Relaxed surfaces of KMn2N2 (I4/mmm)

Miller indices refer to the conventional cell with roughly a = 3.4 Å, c = 11.8 Å. A slab's termination, or an adsorbate's site, needn't be the most stable one. Unless it was free, the lattice is the bulk crystal's, which may come from another functional.

A (001) slab with H2O added as an adsorbate (2 H, 4 K, 8 Mn, 8 N and 1 O atoms), relaxed in RPBE with the first 13 atoms held:
23
Lattice="5.0258 0 0 0 5.0258 0 0 0 27.5619" pbc="T T F"
K 0 0 6.608
N 2.513 0 8.741
N 0 2.513 8.741
Mn 1.26 1.26 9.529
Mn 3.766 1.26 9.529
Mn 1.26 3.766 9.529
Mn 3.766 3.766 9.529
N 0 0 10.415
N 2.513 2.513 10.428
K 2.513 0 12.531
K 0 2.513 12.531
N 0 0 14.634
N 2.513 2.513 14.647
Mn 1.254 1.257 15.46
Mn 3.772 1.257 15.46
Mn 1.255 3.77 15.494
Mn 3.771 3.769 15.494
N 2.513 0.016 16.263
N 0 2.498 16.437
H 0 2.43 17.501
K 2.513 1.017 19.048
O 5.025 2.017 19.248
H 0 2.831 19.778

A (001) slab with H2O added as an adsorbate (2 H, 4 K, 8 Mn, 8 N and 1 O atoms, net moment 0.4 μB), relaxed in RPBE with the first 13 atoms held:
23
Lattice="5.0258 0 0 0 5.0258 0 0 0 27.5619" pbc="T T F"
K 0 0 6.608
N 2.513 0 8.741
N 0 2.513 8.741
Mn 1.26 1.26 9.529
Mn 3.766 1.26 9.529
Mn 1.26 3.766 9.529
Mn 3.766 3.766 9.529
N 0 0 10.415
N 2.513 2.513 10.428
K 2.513 0 12.531
K 0 2.513 12.531
N 0 0 14.634
N 2.513 2.513 14.647
Mn 1.255 1.255 15.424
Mn 3.77 3.77 15.435
Mn 3.772 1.256 15.598
Mn 1.255 3.772 15.596
N 2.502 0.011 16.402
N 0.011 2.503 16.402
H 3.14 4.217 18.045
H 4.2 3.169 18.066
K 1.58 1.58 18.618
O 3.593 3.626 18.715

A (001) slab with H2O added as an adsorbate (2 H, 4 K, 8 Mn, 8 N and 1 O atoms, net moment 0.1 μB), relaxed in RPBE with the first 13 atoms held:
23
Lattice="5.0258 0 0 0 5.0258 0 0 0 27.5619" pbc="T T F"
K 0 0 6.608
N 2.513 0 8.741
N 0 2.513 8.741
Mn 1.26 1.26 9.529
Mn 3.766 1.26 9.529
Mn 1.26 3.766 9.529
Mn 3.766 3.766 9.529
N 0 0 10.415
N 2.513 2.513 10.428
K 2.513 0 12.531
K 0 2.513 12.531
N 0 0 14.634
N 2.513 2.513 14.647
Mn 1.257 1.251 15.534
Mn 1.255 3.774 15.48
Mn 3.771 3.771 15.543
Mn 3.769 1.254 15.571
N 0.024 2.527 16.28
N 2.493 5.007 16.303
K 2.048 2.918 18.614
O 4.564 2.813 20.333
H 4.564 2 20.885
H 4.562 3.539 20.994

A (001) slab (4 K, 8 Mn and 8 N atoms, net moment 0.1 μB), relaxed in RPBE with the first 13 atoms held:
20
Lattice="5.0258 0 0 0 5.0258 0 0 0 27.5619" pbc="T T F"
K 0 0 6.608
N 2.513 0 8.741
N 0 2.513 8.741
Mn 1.26 1.26 9.529
Mn 3.766 1.26 9.529
Mn 1.26 3.766 9.529
Mn 3.766 3.766 9.529
N 0 0 10.415
N 2.513 2.513 10.428
K 2.513 0 12.531
K 0 2.513 12.531
N 0 0 14.634
N 2.513 2.513 14.647
Mn 1.253 1.253 15.446
Mn 3.771 1.255 15.564
Mn 1.255 3.771 15.564
Mn 3.769 3.769 15.563
N 2.486 0.028 16.297
N 0.028 2.486 16.298
K 1.764 1.764 18.605
